Relaxed structures from a DFT study of a Ga vacancy near the interface of pseudomorphic Al0.5Ga0.5N on GaN(0001)

They can include metastable forms and reference structures, such as a clean host or a free molecule. Learned potentials proposed many of the starting structures, and made any amorphous part.

A periodic cell (Al80Ga239N320, net moment 3 μB), relaxed in HSE06:
639
Lattice="12.7344 11.0283 0 -12.7344 11.0283 0 0 0 25.6158" pbc="T T T"
N 0.002 1.839 0.727
N -4.778 4.595 0.682
N -1.59 4.597 0.727
N 1.589 4.594 0.68
N 4.777 4.596 0.726
N -6.37 7.351 0.682
N -3.183 7.354 0.727
N -0.003 7.352 0.68
N 3.185 7.354 0.714
N 6.366 7.352 0.682
N -11.141 10.11 0.727
N -7.962 10.108 0.682
N -4.774 10.111 0.727
N -1.595 10.109 0.683
N 1.593 10.112 0.726
N 4.774 10.11 0.682
N 7.962 10.112 0.729
N 11.141 10.108 0.683
N -9.553 12.864 0.683
N -6.366 12.867 0.727
N -3.186 12.866 0.682
N 0.001 12.868 0.727
N 3.181 12.866 0.682
N 6.369 12.869 0.728
N 9.549 12.866 0.683
N -4.778 15.622 0.683
N -1.59 15.625 0.727
N 1.589 15.623 0.682
N 4.777 15.625 0.727
N -3.181 18.382 0.728
N -0.002 18.38 0.683
N 3.185 18.382 0.727
Ga -3.189 3.674 1.335
Ga 0.005 3.68 1.348
Ga 3.178 3.674 1.333
Ga -4.781 6.431 1.335
Ga -1.587 6.437 1.348
Ga 1.588 6.432 1.329
Ga 4.778 6.438 1.343
Ga -9.546 9.193 1.349
Ga -6.373 9.188 1.335
Ga -3.18 9.194 1.349
Ga -0.006 9.188 1.333
Ga 3.188 9.192 1.343
Ga 6.362 9.188 1.334
Ga 9.556 9.194 1.35
Ga -11.138 11.95 1.349
Ga -7.964 11.944 1.336
Ga -1.597 11.945 1.335
Ga 4.77 11.945 1.335
Ga 11.137 11.945 1.336
Ga -4.771 11.95 1.349
Ga 1.596 11.951 1.348
Ga 7.964 11.951 1.349
Ga -6.363 14.707 1.348
Ga -3.189 14.702 1.335
Ga 0.005 14.708 1.349
Ga 3.178 14.702 1.335
Ga 6.372 14.708 1.349
Ga -4.78 17.459 1.335
Ga -1.587 17.465 1.349
Ga 1.587 17.459 1.335
Ga 4.78 17.465 1.349
Ga -0.005 20.216 1.336
N -3.186 3.676 3.296
N 0.001 3.678 3.303
N 3.181 3.675 3.295
N -4.778 6.433 3.296
N -1.591 6.435 3.303
N 1.59 6.433 3.292
N 4.776 6.435 3.3
N -9.55 9.191 3.304
N -6.37 9.189 3.296
N -3.183 9.192 3.304
N -0.003 9.19 3.295
N 3.185 9.191 3.3
N 6.365 9.19 3.295
N 9.552 9.192 3.305
N -11.141 11.948 3.304
N -7.961 11.946 3.296
N -4.774 11.949 3.304
N -1.594 11.947 3.296
N 1.593 11.949 3.304
N 4.773 11.947 3.296
N 7.96 11.949 3.305
N 11.14 11.947 3.296
N -6.366 14.706 3.304
N -3.186 14.704 3.296
N 0.001 14.706 3.304
N 3.181 14.704 3.296
N 6.368 14.706 3.304
N -4.778 17.461 3.296
N -1.59 17.463 3.304
N 1.589 17.461 3.296
N 4.777 17.463 3.304
N -0.002 20.218 3.296
Ga -0.002 1.838 3.931
Ga -4.775 4.596 3.935
Ga -1.593 4.595 3.931
Ga 1.592 4.597 3.933
Ga 4.774 4.596 3.929
Ga -6.367 7.353 3.935
Ga -3.185 7.352 3.931
Ga 0.001 7.353 3.933
Ga 3.182 7.352 3.929
Ga 6.367 7.353 3.933
Ga -11.144 10.109 3.932
Ga -7.959 10.11 3.935
Ga -4.777 10.109 3.932
Ga -1.591 10.11 3.934
Ga 1.591 10.109 3.929
Ga 4.775 10.11 3.933
Ga 7.957 10.109 3.931
Ga 11.143 10.11 3.935
Ga -9.551 12.867 3.934
Ga -6.369 12.866 3.931
Ga -3.183 12.867 3.935
Ga -0.002 12.866 3.931
Ga 3.184 12.867 3.934
Ga 6.365 12.866 3.931
Ga 9.551 12.867 3.935
Ga -4.775 15.624 3.934
Ga -1.593 15.623 3.932
Ga 1.592 15.624 3.935
Ga 4.774 15.623 3.932
Ga -3.185 18.38 3.931
Ga 0 18.381 3.935
Ga 3.182 18.38 3.932
N -0.001 1.838 5.891
N -4.776 4.595 5.893
N -1.593 4.595 5.89
N 1.591 4.596 5.891
N 4.774 4.595 5.889
N -6.368 7.352 5.893
N -3.185 7.352 5.891
N -0.001 7.353 5.891
N 3.182 7.352 5.889
N 6.366 7.352 5.891
N -11.144 10.109 5.891
N -7.96 10.109 5.893
N -4.777 10.109 5.891
N -1.593 10.11 5.892
N 1.59 10.109 5.889
N 4.774 10.11 5.891
N 7.958 10.109 5.891
N 11.142 10.11 5.893
N -9.552 12.867 5.892
N -6.369 12.866 5.891
N -3.184 12.867 5.893
N -0.001 12.866 5.891
N 3.183 12.867 5.892
N 6.366 12.866 5.891
N 9.55 12.867 5.893
N -4.776 15.624 5.892
N -1.593 15.623 5.891
N 1.591 15.624 5.893
N 4.774 15.623 5.891
N -3.185 18.38 5.891
N -0.001 18.381 5.893
N 3.182 18.38 5.891
Ga -3.184 3.676 6.525
Ga -0.001 3.676 6.524
Ga 3.183 3.677 6.524
Ga -4.776 6.433 6.525
Ga -1.593 6.433 6.524
Ga 1.591 6.434 6.523
Ga 4.774 6.433 6.523
Ga -9.552 9.19 6.525
Ga -6.368 9.19 6.525
Ga -3.185 9.19 6.524
Ga -0.001 9.191 6.524
Ga 3.182 9.19 6.523
Ga 6.366 9.191 6.524
Ga 9.549 9.19 6.524
Ga -11.144 11.947 6.524
Ga -7.96 11.947 6.525
Ga -4.777 11.947 6.525
Ga -1.593 11.948 6.525
Ga 1.59 11.947 6.524
Ga 4.775 11.947 6.524
Ga 7.958 11.947 6.524
Ga 11.142 11.948 6.525
Ga -6.369 14.704 6.524
Ga -3.184 14.705 6.525
Ga -0.001 14.704 6.525
Ga 3.183 14.705 6.525
Ga 6.366 14.704 6.525
Ga -4.776 17.462 6.524
Ga -1.593 17.461 6.525
Ga 1.591 17.462 6.526
Ga 4.774 17.461 6.525
Ga -0.001 20.219 6.525
N -3.185 3.676 8.482
N -0.002 3.676 8.484
N 3.182 3.676 8.481
N -4.777 6.433 8.483
N -1.594 6.433 8.484
N 1.59 6.433 8.481
N 4.774 6.433 8.483
N -9.553 9.19 8.485
N -6.369 9.19 8.483
N -3.186 9.19 8.484
N -0.001 9.191 8.482
N 3.182 9.19 8.483
N 6.366 9.19 8.482
N 9.549 9.19 8.484
N -11.144 11.947 8.484
N -7.96 11.947 8.482
N -4.777 11.947 8.485
N -1.593 11.948 8.482
N 1.59 11.947 8.484
N 4.774 11.948 8.482
N 7.957 11.947 8.484
N 11.141 11.947 8.482
N -6.369 14.704 8.484
N -3.185 14.704 8.482
N -0.002 14.704 8.485
N 3.182 14.705 8.483
N 6.365 14.704 8.485
N -4.777 17.462 8.482
N -1.593 17.461 8.485
N 1.591 17.461 8.483
N 4.774 17.461 8.485
N -0.001 20.218 8.483
Ga -0.003 1.837 9.117
Ga -4.776 4.596 9.116
Ga -1.594 4.594 9.117
Ga 1.591 4.596 9.114
Ga 4.773 4.594 9.117
Ga -6.368 7.353 9.116
Ga -3.186 7.352 9.117
Ga -0.001 7.353 9.114
Ga 3.181 7.352 9.116
Ga 6.367 7.353 9.114
Ga -11.145 10.108 9.118
Ga -7.959 10.11 9.116
Ga -4.778 10.109 9.118
Ga -1.593 10.11 9.114
Ga 1.589 10.109 9.117
Ga 4.775 10.11 9.114
Ga 7.957 10.109 9.117
Ga 11.142 10.11 9.116
Ga -9.551 12.866 9.114
Ga -6.37 12.865 9.117
Ga -3.184 12.867 9.116
Ga -0.003 12.866 9.118
Ga 3.183 12.867 9.115
Ga 6.365 12.866 9.118
Ga 9.55 12.867 9.115
Ga -4.776 15.624 9.114
Ga -1.594 15.623 9.119
Ga 1.591 15.624 9.116
Ga 4.773 15.622 9.119
Ga -3.186 18.38 9.118
Ga 0 18.381 9.116
Ga 3.181 18.379 9.119
N -0.004 1.836 11.078
N -4.775 4.596 11.073
N -1.596 4.593 11.077
N 1.592 4.596 11.071
N 4.771 4.593 11.077
N -6.367 7.353 11.073
N -3.188 7.351 11.078
N 0 7.353 11.071
N 3.179 7.351 11.077
N 6.368 7.353 11.071
N -11.147 10.107 11.078
N -7.959 10.11 11.073
N -4.78 10.108 11.078
N -1.593 10.111 11.071
N 1.587 10.108 11.077
N 4.776 10.111 11.071
N 7.956 10.108 11.077
N 11.143 10.11 11.073
N -9.55 12.866 11.071
N -6.372 12.864 11.078
N -3.184 12.868 11.073
N -0.005 12.865 11.078
N 3.184 12.868 11.072
N 6.363 12.865 11.078
N 9.551 12.867 11.073
N -4.775 15.624 11.072
N -1.596 15.622 11.079
N 1.592 15.624 11.073
N 4.771 15.621 11.079
N -3.187 18.379 11.078
N 0.001 18.381 11.073
N 3.179 18.378 11.079
Ga -3.187 3.675 11.716
Ga -0.001 3.676 11.703
Ga 3.179 3.673 11.712
Ga -4.78 6.432 11.716
Ga -1.593 6.434 11.703
Ga 1.587 6.431 11.713
Ga 4.776 6.434 11.702
Ga -9.551 9.191 11.705
Ga -6.371 9.188 11.716
Ga -3.184 9.191 11.704
Ga -0.005 9.189 11.712
Ga 3.183 9.191 11.702
Ga 6.364 9.189 11.712
Ga 9.551 9.191 11.704
Ga -11.142 11.948 11.704
Ga -7.963 11.945 11.715
Ga -4.776 11.948 11.705
Ga -1.596 11.946 11.716
Ga 1.592 11.949 11.703
Ga 4.771 11.947 11.714
Ga 7.959 11.948 11.705
Ga 11.139 11.945 11.715
Ga -6.367 14.705 11.703
Ga -3.188 14.703 11.716
Ga 0 14.705 11.705
Ga 3.18 14.702 11.716
Ga 6.367 14.705 11.705
Ga -4.779 17.46 11.714
Ga -1.592 17.462 11.705
Ga 1.588 17.459 11.716
Ga 4.775 17.462 11.705
Ga -0.004 20.216 11.716
N -3.215 3.659 13.684
N 0.028 3.692 13.657
N 3.151 3.656 13.678
N -4.808 6.415 13.683
N 1.559 6.415 13.681
N -1.565 6.45 13.657
N 4.804 6.451 13.658
N -9.522 9.207 13.66
N -6.399 9.172 13.683
N -3.156 9.208 13.659
N -0.034 9.174 13.678
N 3.212 9.208 13.658
N 6.338 9.174 13.678
N 9.58 9.208 13.659
N -7.991 11.929 13.683
N -1.624 11.931 13.683
N 4.744 11.931 13.681
N 11.111 11.929 13.683
N -11.114 11.964 13.659
N -4.747 11.965 13.66
N 1.621 11.966 13.658
N 7.989 11.965 13.659
N -6.337 14.722 13.657
N -3.216 14.688 13.684
N 0.029 14.722 13.66
N 3.152 14.686 13.684
N 6.397 14.722 13.66
N -4.806 17.444 13.681
N 1.56 17.443 13.684
N -1.563 17.479 13.66
N 4.804 17.478 13.66
N -0.031 20.2 13.683
Ga 0.001 1.839 14.277
Al -4.778 4.594 14.265
Ga -1.59 4.597 14.278
Al 1.589 4.591 14.259
Ga 4.775 4.593 14.272
Al -6.37 7.351 14.264
Ga -3.183 7.354 14.277
Al -0.006 7.353 14.259
Ga 3.183 7.353 14.271
Al 6.367 7.354 14.259
Ga -11.142 10.11 14.278
Al -7.962 10.108 14.264
Ga -4.775 10.111 14.278
Al -1.596 10.11 14.264
Ga 1.589 10.112 14.272
Al 4.776 10.109 14.259
Ga 7.961 10.111 14.278
Al 11.14 10.108 14.264
Al -9.554 12.864 14.263
Ga -6.367 12.868 14.278
Al -3.187 12.866 14.265
Ga 0.001 12.868 14.278
Al 3.181 12.864 14.266
Ga 6.369 12.867 14.278
Al 9.549 12.866 14.264
Al -4.779 15.624 14.266
Ga -1.591 15.625 14.278
Al 1.589 15.622 14.265
Ga 4.776 15.624 14.278
Ga -3.183 18.382 14.278
Al -0.002 18.379 14.265
Ga 3.184 18.381 14.278
N 0.028 1.853 16.235
N -4.808 4.577 16.161
N -1.562 4.613 16.237
N 1.56 4.572 16.152
N 4.798 4.609 16.227
N -6.402 7.333 16.161
N -0.037 7.338 16.152
N 6.334 7.339 16.152
N -3.158 7.37 16.235
N 3.207 7.367 16.239
N -11.115 10.124 16.236
N -7.993 10.089 16.161
N -4.75 10.127 16.236
N -1.628 10.092 16.16
N 1.614 10.124 16.227
N 4.747 10.089 16.152
N 7.989 10.127 16.236
N 11.111 10.09 16.16
N -9.585 12.845 16.16
N -3.219 12.85 16.161
N 3.151 12.844 16.163
N 9.519 12.849 16.161
N -6.341 12.884 16.236
N 0.027 12.882 16.237
N 6.396 12.883 16.236
N -4.813 15.608 16.163
N -1.565 15.64 16.237
N 1.558 15.603 16.162
N 4.803 15.639 16.237
N -3.156 18.397 16.236
N -0.033 18.361 16.161
N 3.211 18.396 16.236
Ga -3.192 3.672 16.805
Al 0.006 3.679 16.799
Ga 3.172 3.669 16.8
Ga -4.786 6.428 16.803
Al -1.587 6.439 16.799
Ga 1.587 6.431 16.787
Al 4.774 6.44 16.782
Al -9.547 9.192 16.8
Ga -6.378 9.184 16.804
Al -3.182 9.194 16.799
Ga -0.013 9.186 16.8
Al 3.187 9.188 16.782
Ga 6.358 9.186 16.804
Al 9.556 9.194 16.8
Al -11.138 11.948 16.8
Ga -7.969 11.941 16.804
Ga -1.604 11.944 16.804
Al 1.595 11.946 16.802
Ga 4.767 11.937 16.807
Ga 11.133 11.941 16.804
Al -4.773 11.951 16.8
Al 7.965 11.952 16.8
Al -6.368 14.71 16.802
Ga -3.197 14.701 16.806
Al 0.003 14.707 16.8
Ga 3.173 14.696 16.806
Al 6.372 14.707 16.8
Ga -4.789 17.46 16.807
Al -1.588 17.464 16.8
Ga 1.582 17.455 16.805
Al 4.779 17.463 16.8
Ga -0.01 20.212 16.804
N 4.981 6.359 18.646
N 3.221 9.409 18.645
N 0.025 3.677 18.696
N 1.353 6.296 18.7
N -1.579 6.456 18.696
N -9.517 9.207 18.695
N -3.155 9.212 18.695
N 9.589 9.211 18.695
N -11.11 11.961 18.695
N -4.743 11.966 18.695
N 1.617 11.973 18.698
N 7.997 11.971 18.695
N -6.334 14.715 18.698
N 0.031 14.727 18.695
N 6.403 14.729 18.695
N -1.553 17.481 18.695
N 4.807 17.48 18.695
N 3.151 3.643 18.763
N -3.216 3.659 18.765
N -4.814 6.416 18.763
N -6.401 9.171 18.764
N -0.045 9.18 18.763
N 6.35 9.181 18.766
N -7.99 11.924 18.764
N -1.629 11.934 18.764
N 4.756 11.941 18.767
N 11.109 11.924 18.764
N -3.218 14.689 18.765
N 3.151 14.685 18.765
N -4.792 17.449 18.767
N 1.561 17.442 18.764
N -0.031 20.198 18.765
Ga 0.004 1.829 19.336
Al -4.781 4.594 19.333
Ga -1.584 4.601 19.334
Al -6.378 7.348 19.333
Ga -3.191 7.361 19.336
Ga -11.134 10.109 19.335
Al -7.966 10.102 19.334
Ga -4.772 10.115 19.334
Al -1.609 10.114 19.334
Ga 7.979 10.121 19.336
Al 11.139 10.104 19.334
Al -9.556 12.851 19.334
Ga -6.359 12.866 19.335
Al -3.194 12.867 19.333
Ga 0.002 12.877 19.335
Al 3.178 12.86 19.333
Ga 6.383 12.88 19.335
Al 9.548 12.865 19.334
Al -4.786 15.624 19.333
Ga -1.586 15.63 19.334
Al 1.585 15.619 19.333
Ga 4.782 15.627 19.334
Ga -3.165 18.388 19.336
Al -0.003 18.376 19.334
Ga 3.191 18.383 19.334
Al 1.587 4.543 19.351
Ga 4.769 4.58 19.351
Al -0.049 7.376 19.351
Al 6.388 7.374 19.355
Ga 1.575 10.114 19.351
Al 4.804 10.119 19.355
N -4.81 4.577 21.227
N 1.556 4.562 21.232
N -6.404 7.332 21.226
N -0.047 7.339 21.232
N 6.345 7.339 21.236
N -7.995 10.087 21.227
N -1.631 10.092 21.227
N 4.752 10.099 21.236
N 11.109 10.089 21.227
N -9.586 12.843 21.227
N -3.221 12.847 21.227
N 3.149 12.847 21.227
N 9.518 12.848 21.227
N -4.811 15.604 21.227
N 1.556 15.604 21.226
N -0.033 18.36 21.227
N 0.03 1.851 21.297
N -1.561 4.614 21.296
N 4.807 4.601 21.302
N -3.158 7.372 21.297
N -11.112 10.125 21.296
N -4.747 10.127 21.296
N 1.612 10.136 21.302
N 7.994 10.13 21.298
N -6.337 12.88 21.297
N 0.026 12.888 21.297
N 6.402 12.889 21.297
N -1.563 15.643 21.296
N 4.806 15.641 21.296
N -3.148 18.4 21.298
N 3.214 18.397 21.296
N 3.213 7.37 21.457
Ga 1.569 6.421 21.84
Ga -3.194 3.671 21.864
Al 0.001 3.674 21.869
Ga 3.175 3.665 21.874
Ga -4.789 6.428 21.866
Al -1.594 6.436 21.869
Al 4.8 6.425 21.852
Al -9.546 9.192 21.866
Ga -6.379 9.184 21.865
Al -3.181 9.195 21.867
Ga -0.014 9.189 21.874
Al 3.188 9.217 21.852
Ga 6.362 9.189 21.876
Al 9.559 9.194 21.868
Al -11.137 11.948 21.867
Ga -7.969 11.939 21.866
Al -4.771 11.949 21.867
Ga -1.604 11.944 21.866
Ga 11.132 11.94 21.866
Al 1.594 11.958 21.868
Ga 4.769 11.951 21.868
Al 7.967 11.953 21.868
Al -6.358 14.702 21.868
Ga -3.194 14.7 21.864
Al 0.004 14.71 21.866
Ga 3.173 14.7 21.864
Al 6.374 14.711 21.867
Ga -4.776 17.455 21.869
Al -1.584 17.465 21.867
Ga 1.582 17.455 21.865
Al 4.78 17.464 21.866
Ga -0.009 20.212 21.865
N -3.218 3.657 23.823
N 0.033 3.694 23.763
N 3.15 3.655 23.828
N -4.811 6.415 23.824
N 1.551 6.41 23.817
N 4.819 6.449 23.759
N -1.56 6.454 23.762
N -9.516 9.21 23.762
N -6.402 9.171 23.824
N -3.149 9.212 23.762
N -0.036 9.173 23.828
N 3.219 9.222 23.759
N 6.336 9.173 23.83
N 9.587 9.211 23.763
N -7.993 11.927 23.824
N -1.626 11.929 23.824
N 4.743 11.933 23.826
N 11.108 11.927 23.825
N -11.107 11.967 23.762
N -4.74 11.967 23.762
N 1.626 11.972 23.762
N 7.995 11.969 23.763
N -6.33 14.723 23.762
N -3.217 14.685 23.823
N 0.035 14.727 23.762
N 3.15 14.687 23.823
N 6.403 14.727 23.762
N -4.805 17.442 23.826
N 1.558 17.442 23.823
N -1.555 17.482 23.762
N 4.81 17.482 23.761
N -0.034 20.199 23.824
Ga 0.005 1.84 24.392
Al -4.779 4.594 24.399
Ga -1.588 4.598 24.391
Al 1.587 4.593 24.397
Ga 4.782 4.597 24.39
Al -0.005 7.35 24.397
Al -6.372 7.351 24.399
Ga -3.18 7.357 24.392
Ga 3.189 7.356 24.368
Al 6.367 7.351 24.399
Ga -11.137 10.112 24.391
Al -7.963 10.107 24.399
Ga -4.771 10.113 24.391
Al -1.597 10.109 24.401
Ga 1.596 10.116 24.39
Al 4.773 10.111 24.399
Ga 7.967 10.115 24.393
Al 11.14 10.107 24.4
Al -9.555 12.863 24.401
Ga -6.362 12.868 24.391
Al -3.188 12.865 24.399
Ga 0.004 12.872 24.391
Al 3.18 12.867 24.4
Ga 6.374 12.872 24.392
Al 9.548 12.865 24.4
Al -4.778 15.621 24.4
Ga -1.587 15.627 24.391
Al 1.588 15.622 24.399
Ga 4.78 15.627 24.39
Ga -3.176 18.384 24.392
Al -0.003 18.379 24.399
Ga 3.189 18.384 24.39
